Relaxed structures from a DFT study of Ge on Al's site at the I1 stacking fault on (0001) in AlN (P63mc)

They can include metastable forms and reference structures, such as a clean host or a free molecule. Learned potentials proposed many of the starting structures, and made any amorphous part.

A guest at one site (Al131GeN132, charge +1), relaxed in r2SCAN:
264
Lattice="9.3213 -5.3817 0 0 10.7633 0 -1.5536 0.8969 27.4203" pbc="T T T"
N 4.661 -2.69 1.889
N 7.768 -2.69 1.889
N 0.001 0 1.89
N 3.107 0 1.89
N 6.215 0 1.889
N 1.554 2.691 1.89
N 4.661 2.691 1.889
N 7.768 2.691 1.889
N 0.001 5.382 1.889
N 3.108 5.382 1.889
N 6.215 5.382 1.889
N 1.554 8.073 1.889
Al 7.768 -4.484 2.474
Al 3.108 -1.794 2.474
Al 6.215 -1.793 2.474
Al 1.554 0.897 2.475
Al 4.661 0.897 2.474
Al 7.768 0.897 2.474
Al 0 3.588 2.474
Al 3.108 3.588 2.474
Al 6.215 3.588 2.474
Al 1.554 6.279 2.474
Al 4.661 6.279 2.474
Al 0 8.97 2.474
N 7.768 -4.484 4.378
N 3.108 -1.794 4.378
N 6.215 -1.793 4.377
N 1.554 0.897 4.38
N 4.661 0.897 4.378
N 7.768 0.897 4.377
N 0 3.588 4.378
N 3.108 3.588 4.378
N 6.215 3.588 4.377
N 1.554 6.279 4.377
N 4.661 6.279 4.377
N 0 8.97 4.378
Al 4.662 -2.691 4.959
Al 7.768 -2.69 4.959
Al -0.001 0 4.958
Al 3.109 0 4.958
Al 6.215 0 4.959
Al 1.554 2.693 4.958
Al 4.661 2.691 4.959
Al 7.768 2.691 4.959
Al 0 5.383 4.959
Al 3.108 5.383 4.959
Al 6.214 5.382 4.959
Al 1.554 8.073 4.959
N 4.661 -2.691 6.864
N 7.768 -2.69 6.865
N -0.001 0 6.867
N 3.109 0 6.867
N 6.215 0.001 6.864
N 1.554 2.693 6.867
N 4.661 2.691 6.865
N 7.768 2.691 6.864
N 0 5.383 6.864
N 3.108 5.383 6.864
N 6.214 5.382 6.864
N 1.554 8.073 6.865
Al 7.765 -4.483 7.441
Al 6.214 -1.793 7.443
Al 1.554 0.897 7.432
Al 4.664 0.898 7.441
Al 7.768 0.897 7.444
Al -0.002 3.59 7.441
Al 3.11 3.59 7.441
Al 6.215 3.589 7.444
Al 1.554 6.279 7.444
Al 4.661 6.279 7.444
Al 0 8.967 7.441
Al 3.108 8.967 7.441
N 6.215 -1.793 9.35
N 1.554 0.897 9.346
N 6.214 3.588 9.35
N 1.554 6.28 9.35
N 7.769 -4.484 9.352
N 3.108 -1.792 9.352
N 4.66 0.897 9.352
N 7.768 0.898 9.351
N 0.001 3.588 9.352
N 3.107 3.588 9.352
N 4.661 6.279 9.351
N 0.001 8.971 9.352
Al 4.663 -2.691 9.93
Al 7.766 -2.689 9.93
Al 0 0 9.898
Al 3.108 0 9.898
Al 6.216 -0.001 9.93
Al 1.554 2.692 9.898
Al 4.664 2.693 9.93
Al 7.766 2.691 9.93
Al 0.001 5.384 9.93
Al 3.107 5.384 9.93
Al 6.213 5.381 9.93
Al 1.554 8.07 9.93
N 4.658 -2.685 11.834
N 7.768 -2.69 11.836
N 0.018 0.011 11.838
N 3.091 0.01 11.838
N 6.209 0.001 11.834
N 1.554 2.672 11.838
N 4.662 2.692 11.836
N 7.771 2.697 11.834
N 0.003 5.377 11.834
N 3.105 5.377 11.835
N 6.221 5.382 11.835
N 1.554 8.073 11.836
Al 7.746 -4.469 12.438
Al 6.211 -1.791 12.431
Ge 1.554 0.898 12.437
Al 4.683 0.912 12.438
Al 7.768 0.898 12.428
Al -0.023 3.6 12.438
Al 3.131 3.6 12.438
Al 6.218 3.59 12.431
Al 1.554 6.275 12.431
Al 4.661 6.279 12.428
Al 0.002 8.944 12.438
Al 3.106 8.944 12.438
N 7.77 -4.485 14.336
N 3.107 -1.792 14.336
N 6.215 -1.794 14.338
N 1.554 0.898 14.325
N 4.659 0.897 14.336
N 7.768 0.897 14.335
N 0.002 3.587 14.336
N 3.106 3.587 14.336
N 6.214 3.588 14.338
N 1.554 6.28 14.338
N 4.661 6.279 14.335
N 0.001 8.972 14.336
Al 6.21 -3.586 14.953
Al 4.665 -0.899 14.954
Al 7.765 -0.893 14.953
Al -0.023 1.808 14.962
Al 3.131 1.808 14.962
Al 6.219 1.795 14.953
Al 1.554 4.489 14.954
Al 4.664 4.488 14.953
Al 7.765 4.483 14.954
Al -0.001 7.172 14.953
Al 3.109 7.172 14.953
Al 1.554 9.84 14.962
N 6.216 -3.588 16.843
N 1.554 -0.892 16.84
N 4.661 -0.897 16.843
N 7.77 -0.897 16.843
N 0.005 1.792 16.84
N 3.103 1.792 16.84
N 6.213 1.793 16.843
N 1.554 4.485 16.843
N 4.66 4.484 16.843
N 7.768 4.485 16.843
N 0.001 7.177 16.843
N 3.108 7.177 16.843
Al 3.11 -1.794 17.449
Al 6.216 -1.794 17.447
Al 4.663 0.895 17.449
Al 7.768 0.897 17.448
Al 0.002 3.59 17.449
Al 3.107 3.59 17.449
Al 6.214 3.588 17.447
Al 1.554 6.28 17.447
Al 4.661 6.279 17.448
Al 7.767 6.277 17.449
Al -0.002 8.97 17.449
Al 1.554 0.897 17.457
N 7.769 -4.484 19.338
N 3.107 -1.793 19.338
N 6.214 -1.794 19.338
N 1.554 0.897 19.342
N 4.66 0.898 19.338
N 7.768 0.897 19.338
N 0.001 3.587 19.338
N 3.107 3.587 19.338
N 6.215 3.588 19.338
N 1.554 6.279 19.338
N 4.661 6.279 19.338
N 0.001 8.97 19.338
Al 6.215 -3.587 19.94
Al 1.554 -0.898 19.944
Al 4.661 -0.897 19.941
Al 7.768 -0.897 19.94
Al 0 1.795 19.944
Al 3.108 1.795 19.944
Al 6.215 1.794 19.94
Al 1.554 4.485 19.941
Al 4.661 4.485 19.94
Al 7.768 4.485 19.941
Al 0.001 7.176 19.94
Al 3.108 7.176 19.94
N 6.215 -3.588 21.833
N 1.554 -0.897 21.835
N 4.661 -0.897 21.833
N 7.768 -0.897 21.833
N 0 1.794 21.835
N 3.108 1.794 21.835
N 6.215 1.794 21.833
N 1.554 4.485 21.833
N 4.661 4.485 21.833
N 7.768 4.485 21.833
N 0 7.176 21.833
N 3.108 7.176 21.833
Al 7.768 -4.485 22.432
Al 3.108 -1.794 22.432
Al 6.215 -1.794 22.431
Al 1.554 0.897 22.433
Al 4.661 0.897 22.432
Al 7.768 0.897 22.431
Al 0 3.588 22.432
Al 3.108 3.588 22.432
Al 6.215 3.588 22.431
Al 1.554 6.279 22.431
Al 4.661 6.279 22.431
Al 0 8.969 22.432
N 7.768 -4.485 24.327
N 3.108 -1.794 24.327
N 6.215 -1.794 24.327
N 1.554 0.897 24.328
N 4.661 0.897 24.327
N 7.768 0.897 24.327
N 0 3.588 24.327
N 3.108 3.588 24.327
N 6.215 3.588 24.327
N 1.554 6.279 24.327
N 4.661 6.279 24.327
N 0 8.97 24.327
Al 6.215 -3.588 24.921
Al 1.554 -0.897 24.921
Al 4.661 -0.897 24.921
Al 7.768 -0.897 24.921
Al 0 1.794 24.921
Al 3.108 1.794 24.921
Al 6.215 1.794 24.921
Al 1.554 4.485 24.921
Al 4.661 4.485 24.921
Al 7.768 4.485 24.921
Al 0 7.176 24.921
Al 3.108 7.176 24.921
N 6.215 -3.588 26.819
N 1.554 -0.897 26.819
N 4.661 -0.897 26.819
N 7.768 -0.897 26.819
N 0 1.794 26.819
N 3.108 1.794 26.819
N 6.215 1.794 26.819
N 1.554 4.485 26.819
N 4.661 4.485 26.819
N 7.768 4.485 26.819
N 0 7.176 26.819
N 3.108 7.176 26.819
Al 3.108 -1.794 27.408
Al 6.215 -1.794 27.409
Al -1.553 0.897 27.409
Al 1.554 0.897 27.409
Al 4.661 0.897 27.408
Al 0 3.588 27.409
Al 3.108 3.588 27.409
Al 6.215 3.588 27.408
Al -1.553 6.279 27.408
Al 1.554 6.279 27.408
Al 4.661 6.279 27.408
Al 0 8.97 27.409

A guest at one site (Al131GeN132, charge +1), relaxed in r2SCAN:
264
Lattice="9.3213 -5.3817 0 0 10.7633 0 -1.5536 0.8969 27.4203" pbc="T T T"
N 4.661 -2.691 1.889
N 7.768 -2.691 1.89
N 0.001 0 1.89
N 3.108 0 1.889
N 6.215 0 1.889
N 1.554 2.691 1.89
N 4.661 2.691 1.889
N 7.768 2.69 1.889
N 0.001 5.381 1.889
N 3.108 5.381 1.889
N 6.215 5.381 1.889
N 1.554 8.072 1.889
Al 7.768 -4.485 2.479
Al 3.108 -1.794 2.479
Al 6.215 -1.794 2.479
Al 1.554 0.897 2.479
Al 4.661 0.897 2.479
Al 7.768 0.897 2.479
Al 0.001 3.587 2.479
Al 3.108 3.587 2.479
Al 6.215 3.587 2.479
Al 1.554 6.278 2.479
Al 4.661 6.278 2.479
Al 0.001 8.969 2.479
N 7.769 -4.485 4.38
N 3.108 -1.794 4.379
N 6.215 -1.794 4.379
N 1.554 0.897 4.38
N 4.661 0.897 4.379
N 7.769 0.897 4.379
N 0.001 3.587 4.38
N 3.108 3.587 4.379
N 6.215 3.588 4.379
N 1.554 6.278 4.379
N 4.661 6.278 4.379
N 0.001 8.969 4.379
Al 4.661 -2.691 4.964
Al 7.768 -2.691 4.965
Al 0.001 0 4.965
Al 3.108 0 4.964
Al 6.215 0 4.964
Al 1.554 2.69 4.965
Al 4.662 2.69 4.964
Al 7.768 2.69 4.964
Al 0.001 5.381 4.964
Al 3.108 5.381 4.964
Al 6.215 5.381 4.964
Al 1.554 8.072 4.964
N 4.661 -2.691 6.867
N 7.769 -2.691 6.869
N 0.001 0 6.869
N 3.108 0 6.868
N 6.215 0 6.867
N 1.554 2.69 6.869
N 4.662 2.69 6.867
N 7.768 2.69 6.867
N 0.001 5.381 6.868
N 3.108 5.382 6.867
N 6.215 5.381 6.868
N 1.555 8.072 6.867
Al 7.768 -4.486 7.448
Al 3.108 -1.795 7.448
Al 6.214 -1.794 7.448
Al 1.555 0.896 7.448
Al 4.662 0.897 7.448
Al 7.768 0.897 7.449
Al 0.001 3.588 7.448
Al 3.109 3.588 7.448
Al 6.215 3.587 7.449
Al 1.555 6.278 7.448
Al 4.661 6.278 7.449
Al 0.001 8.968 7.448
N 7.768 -4.486 9.356
N 3.108 -1.794 9.354
N 6.214 -1.794 9.353
N 1.555 0.896 9.356
N 4.661 0.897 9.354
N 7.769 0.896 9.354
N 0.001 3.588 9.356
N 3.109 3.588 9.353
N 6.215 3.587 9.354
N 1.554 6.278 9.354
N 4.662 6.278 9.354
N 0.001 8.967 9.353
Al 4.661 -2.691 9.933
Al 7.766 -2.69 9.925
Al 3.111 -0.002 9.931
Al 6.215 0 9.933
Al 1.557 2.692 9.925
Al 4.662 2.69 9.933
Al 7.768 2.69 9.933
Al 0.001 5.384 9.931
Al 3.108 5.382 9.933
Al 6.212 5.38 9.931
Al 1.555 8.072 9.933
Al 0.001 10.759 9.925
N 4.661 -2.691 11.839
N 7.768 -2.691 11.838
N 3.107 0 11.843
N 6.214 0 11.839
N 1.556 2.691 11.838
N 4.662 2.691 11.839
N 7.769 2.69 11.839
N 0.001 5.38 11.843
N 3.109 5.381 11.839
N 6.216 5.382 11.843
N 1.554 8.071 11.839
N 0.001 10.762 11.838
Al 7.768 -4.485 12.385
Al 6.211 -1.792 12.419
Al 1.555 0.896 12.385
Al 4.663 0.898 12.42
Al 7.766 0.897 12.42
Al 0.001 3.588 12.385
Al 3.112 3.59 12.419
Al 6.216 3.585 12.42
Al 1.557 6.279 12.42
Al 4.66 6.28 12.42
Al 0.001 8.964 12.419
Al 3.107 8.967 12.42
N 7.781 -4.478 14.338
N 3.105 -1.79 14.338
N 6.214 -1.794 14.338
N 1.541 0.904 14.338
N 4.656 0.897 14.338
N 7.77 0.892 14.338
N 0.001 3.572 14.338
N 3.108 3.588 14.338
N 6.218 3.591 14.338
N 1.552 6.273 14.338
N 4.666 6.279 14.338
N 0.001 8.968 14.338
Al 4.657 -0.895 14.947
Ge 0.001 1.793 14.939
Al 6.215 1.793 14.945
Al 4.665 4.486 14.947
Al 0.001 7.171 14.947
Al 3.108 7.175 14.945
Al 6.192 -3.573 14.953
Al 7.744 -0.886 14.953
Al 3.13 1.808 14.953
Al 1.578 4.496 14.953
Al 7.77 4.457 14.953
Al 1.552 9.839 14.953
N 6.217 -3.588 16.84
N 1.552 -0.896 16.84
N 4.661 -0.898 16.841
N 7.769 -0.9 16.84
N 0 1.793 16.821
N 3.105 1.794 16.84
N 6.215 1.793 16.839
N 1.553 4.482 16.84
N 4.661 4.484 16.841
N 7.77 4.486 16.84
N 0 7.175 16.841
N 3.107 7.175 16.839
Al 6.212 -1.793 17.447
Al 4.665 0.895 17.444
Al 7.767 0.9 17.444
Al 3.111 3.589 17.447
Al 6.212 3.585 17.444
Al 1.555 6.282 17.444
Al 4.657 6.277 17.444
Al 0 8.965 17.447
Al 3.111 8.966 17.444
Al 1.577 0.883 17.453
Al 0 3.613 17.453
Al 7.745 6.265 17.453
N 7.773 -4.482 19.332
N 3.106 -1.793 19.334
N 6.215 -1.794 19.336
N 1.549 0.899 19.332
N 4.66 0.897 19.334
N 7.768 0.895 19.334
N 0 3.582 19.332
N 3.108 3.587 19.336
N 6.216 3.588 19.334
N 1.554 6.276 19.334
N 4.663 6.279 19.334
N 0 8.969 19.336
Al 6.213 -3.587 19.941
Al 4.66 -0.897 19.939
Al 7.766 -0.897 19.941
Al 3.109 1.795 19.941
Al 6.215 1.793 19.939
Al 1.556 4.485 19.941
Al 4.662 4.485 19.939
Al 7.769 4.482 19.941
Al 0 7.174 19.939
Al 3.107 7.175 19.939
Al 1.553 9.864 19.941
Al 0 1.793 19.95
N 6.216 -3.589 21.83
N 1.554 -0.896 21.83
N 4.661 -0.897 21.83
N 7.769 -0.898 21.83
N 0 1.793 21.834
N 3.106 1.793 21.83
N 6.215 1.793 21.83
N 1.553 4.484 21.83
N 4.661 4.484 21.83
N 7.768 4.486 21.83
N 0 7.175 21.83
N 3.108 7.175 21.83
Al 3.108 -1.794 22.432
Al 6.215 -1.794 22.432
Al 1.555 0.896 22.436
Al 4.661 0.896 22.432
Al 7.768 0.897 22.432
Al 0 3.588 22.436
Al 3.108 3.587 22.432
Al 6.214 3.587 22.432
Al 1.554 6.278 22.432
Al 4.661 6.278 22.432
Al 7.767 6.278 22.436
Al 0 8.969 22.432
N 7.768 -4.485 24.326
N 3.107 -1.794 24.324
N 6.215 -1.794 24.325
N 1.554 0.897 24.326
N 4.661 0.897 24.324
N 7.768 0.896 24.324
N 0 3.587 24.326
N 3.108 3.587 24.325
N 6.215 3.587 24.324
N 1.554 6.278 24.324
N 4.661 6.278 24.324
N 0 8.969 24.325
Al 6.214 -3.588 24.924
Al 1.554 -0.898 24.924
Al 4.661 -0.897 24.923
Al 7.768 -0.897 24.924
Al 0 1.794 24.924
Al 3.108 1.794 24.924
Al 6.215 1.793 24.923
Al 1.554 4.485 24.924
Al 4.661 4.484 24.923
Al 7.768 4.484 24.924
Al 0 7.175 24.923
Al 3.108 7.175 24.923
N 6.215 -3.588 26.818
N 1.554 -0.897 26.818
N 4.661 -0.897 26.818
N 7.768 -0.897 26.818
N 0.001 1.794 26.819
N 3.108 1.794 26.818
N 6.215 1.794 26.818
N 1.554 4.484 26.818
N 4.661 4.484 26.818
N 7.768 4.484 26.818
N 0.001 7.175 26.818
N 3.108 7.175 26.818
Al 3.108 -1.794 27.412
Al 6.215 -1.794 27.412
Al -1.553 0.897 27.412
Al 1.554 0.897 27.412
Al 4.661 0.897 27.412
Al 0.001 3.588 27.412
Al 3.108 3.588 27.412
Al 6.215 3.587 27.412
Al -1.553 6.278 27.412
Al 1.554 6.278 27.412
Al 4.661 6.278 27.412
Al 0.001 8.969 27.412

A guest at one site (Al131GeN132, charge +1), relaxed in r2SCAN:
264
Lattice="9.3213 -5.3817 0 0 10.7633 0 -1.5536 0.8969 27.4203" pbc="T T T"
N 4.661 -2.691 1.886
N 7.768 -2.691 1.887
N 0 0 1.887
N 3.107 0 1.887
N 6.214 0 1.887
N 1.554 2.691 1.89
N 4.661 2.691 1.887
N 7.768 2.691 1.886
N 0 5.382 1.887
N 3.107 5.382 1.887
N 6.214 5.382 1.887
N 1.554 8.073 1.887
Al 7.767 -4.485 2.468
Al 3.107 -1.794 2.468
Al 6.214 -1.794 2.468
Al 1.554 0.896 2.468
Al 4.661 0.897 2.468
Al 7.767 0.897 2.468
Al -0.001 3.588 2.468
Al 3.108 3.588 2.468
Al 6.215 3.588 2.468
Al 1.554 6.279 2.468
Al 4.661 6.279 2.468
Al 0 8.969 2.468
N 7.768 -4.485 4.374
N 3.107 -1.794 4.374
N 6.214 -1.794 4.374
N 1.554 0.895 4.376
N 4.661 0.897 4.374
N 7.768 0.897 4.374
N -0.001 3.588 4.376
N 3.108 3.588 4.376
N 6.215 3.588 4.374
N 1.554 6.279 4.374
N 4.661 6.279 4.374
N 0 8.969 4.374
Al 1.554 2.691 4.941
Al 4.661 -2.691 4.954
Al 7.765 -2.692 4.95
Al 3.109 -0.002 4.95
Al 6.215 0 4.953
Al 4.664 2.69 4.95
Al 7.768 2.691 4.954
Al -0.001 5.385 4.95
Al 3.108 5.385 4.95
Al 6.214 5.381 4.953
Al 1.554 8.073 4.953
Al -0.002 10.761 4.95
N 4.661 -2.691 6.86
N 7.768 -2.691 6.861
N 0 0 6.861
N 3.107 0 6.861
N 6.214 0 6.859
N 1.554 2.691 6.856
N 4.66 2.691 6.861
N 7.768 2.691 6.86
N 0 5.381 6.861
N 3.107 5.381 6.861
N 6.214 5.382 6.859
N 1.554 8.072 6.859
Al 6.213 -1.793 7.439
Al 1.553 0.896 7.407
Al 4.663 0.895 7.44
Al 7.766 0.898 7.439
Al -0.001 3.588 7.407
Al 3.108 3.588 7.407
Al 6.216 3.589 7.439
Al 1.554 6.281 7.44
Al 4.662 6.279 7.439
Al 7.765 6.277 7.44
Al 0 8.967 7.439
Al 3.107 8.967 7.439
N 7.767 -4.485 9.346
N 3.104 -1.789 9.344
N 6.22 -1.794 9.344
N 1.554 0.917 9.347
N 4.661 0.897 9.346
N 7.771 0.892 9.344
N 0.018 3.577 9.347
N 3.09 3.577 9.347
N 6.208 3.587 9.344
N 1.554 6.279 9.346
N 4.657 6.273 9.344
N 0.003 8.975 9.344
Al 4.661 -2.691 9.937
Al 7.746 -2.706 9.947
Al 3.131 -0.011 9.947
Al 6.218 -0.002 9.941
Ge 1.554 2.691 9.947
Al 4.682 2.676 9.947
Al 7.768 2.691 9.937
Al 0.002 5.407 9.947
Al 3.105 5.407 9.947
Al 6.211 5.38 9.941
Al 1.554 8.076 9.941
Al -0.023 10.752 9.947
N 4.661 -2.691 11.833
N 7.77 -2.691 11.835
N 0.001 0.002 11.835
N 3.106 0.002 11.835
N 6.214 0 11.836
N 1.554 2.691 11.827
N 4.658 2.691 11.835
N 7.768 2.691 11.833
N 0.001 5.38 11.835
N 3.106 5.38 11.835
N 6.215 5.382 11.836
N 1.554 8.072 11.836
Al 6.21 -1.793 12.439
Al 4.664 0.895 12.444
Al 7.764 0.9 12.439
Al 6.219 3.589 12.439
Al 1.554 6.282 12.443
Al 4.664 6.282 12.439
Al 7.765 6.277 12.443
Al -0.001 8.965 12.439
Al 3.108 8.965 12.439
Al 1.554 0.868 12.452
Al -0.025 3.602 12.452
Al 3.132 3.602 12.452
N 7.768 -4.485 14.343
N 3.107 -1.793 14.341
N 6.215 -1.795 14.341
N 1.554 0.901 14.34
N 4.661 0.897 14.343
N 7.769 0.896 14.341
N 0.004 3.586 14.34
N 3.104 3.586 14.34
N 6.213 3.587 14.341
N 1.554 6.279 14.343
N 4.66 6.278 14.341
N 0 8.971 14.341
Al 6.213 -3.588 14.958
Al 4.662 -0.898 14.958
Al 7.766 -0.896 14.959
Al -0.003 1.792 14.961
Al 3.11 1.792 14.961
Al 6.215 1.793 14.958
Al 1.554 4.488 14.961
Al 4.663 4.486 14.959
Al 7.767 4.484 14.958
Al 0 7.176 14.958
Al 3.107 7.177 14.958
Al 1.554 9.864 14.959
N 6.214 -3.588 16.848
N 1.554 -0.896 16.848
N 4.661 -0.897 16.848
N 7.769 -0.898 16.848
N 0 1.794 16.849
N 3.107 1.794 16.849
N 6.215 1.793 16.848
N 1.554 4.484 16.849
N 4.66 4.484 16.848
N 7.767 4.484 16.848
N 0 7.176 16.848
N 3.107 7.176 16.848
Al 7.767 -4.485 17.45
Al 3.108 -1.794 17.45
Al 6.214 -1.795 17.45
Al 1.554 0.897 17.452
Al 4.661 0.896 17.45
Al 7.768 0.897 17.45
Al 0 3.588 17.452
Al 3.107 3.588 17.452
Al 6.214 3.587 17.45
Al 1.554 6.279 17.45
Al 4.66 6.279 17.45
Al 0 8.97 17.45
N 7.768 -4.485 19.343
N 3.107 -1.794 19.343
N 6.214 -1.794 19.343
N 1.554 0.897 19.344
N 4.661 0.897 19.343
N 7.768 0.897 19.343
N 0 3.588 19.344
N 3.107 3.588 19.344
N 6.214 3.588 19.343
N 1.554 6.278 19.343
N 4.661 6.278 19.343
N 0 8.969 19.343
Al 6.214 -3.588 19.941
Al 1.554 -0.897 19.942
Al 4.661 -0.897 19.941
Al 7.768 -0.897 19.942
Al 0 1.794 19.942
Al 3.107 1.794 19.942
Al 6.214 1.794 19.941
Al 1.554 4.485 19.942
Al 4.661 4.485 19.942
Al 7.768 4.485 19.941
Al 0 7.175 19.941
Al 3.107 7.175 19.941
N 6.214 -3.588 21.836
N 1.554 -0.897 21.837
N 4.661 -0.897 21.836
N 7.768 -0.897 21.837
N 0 1.794 21.837
N 3.107 1.794 21.837
N 6.214 1.794 21.836
N 1.554 4.485 21.837
N 4.661 4.485 21.837
N 7.768 4.485 21.836
N 0 7.175 21.836
N 3.107 7.175 21.836
Al 7.768 -4.485 22.431
Al 3.107 -1.794 22.43
Al 6.214 -1.794 22.43
Al 1.554 0.897 22.431
Al 4.661 0.897 22.43
Al 7.768 0.897 22.43
Al 0 3.588 22.431
Al 3.107 3.588 22.431
Al 6.214 3.588 22.43
Al 1.554 6.279 22.431
Al 4.661 6.279 22.43
Al 0 8.969 22.43
N 7.768 -4.485 24.328
N 3.107 -1.794 24.328
N 6.214 -1.794 24.328
N 1.554 0.897 24.329
N 4.661 0.897 24.328
N 7.768 0.897 24.328
N 0 3.588 24.329
N 3.107 3.588 24.329
N 6.214 3.588 24.328
N 1.554 6.278 24.328
N 4.661 6.279 24.328
N 0 8.969 24.328
Al 6.214 -3.588 24.918
Al 1.554 -0.897 24.918
Al 4.661 -0.897 24.918
Al 7.768 -0.897 24.918
Al 0 1.794 24.918
Al 3.107 1.794 24.918
Al 6.214 1.794 24.918
Al 1.554 4.485 24.918
Al 4.661 4.485 24.918
Al 7.768 4.485 24.918
Al 0 7.175 24.918
Al 3.107 7.175 24.918
N 6.214 -3.588 26.819
N 1.554 -0.897 26.818
N 4.661 -0.897 26.818
N 7.768 -0.897 26.819
N 0 1.794 26.819
N 3.107 1.794 26.819
N 6.214 1.794 26.818
N 1.553 4.485 26.819
N 4.661 4.485 26.818
N 7.768 4.485 26.818
N 0 7.175 26.819
N 3.107 7.175 26.818
Al 7.768 -4.485 27.404
Al 3.107 -1.794 27.404
Al 6.214 -1.794 27.404
Al 1.554 0.897 27.404
Al 4.661 0.897 27.404
Al 0 3.588 27.405
Al 3.107 3.588 27.404
Al 6.214 3.588 27.404
Al -1.554 6.279 27.404
Al 1.554 6.279 27.404
Al 4.661 6.278 27.404
Al 0 8.969 27.404
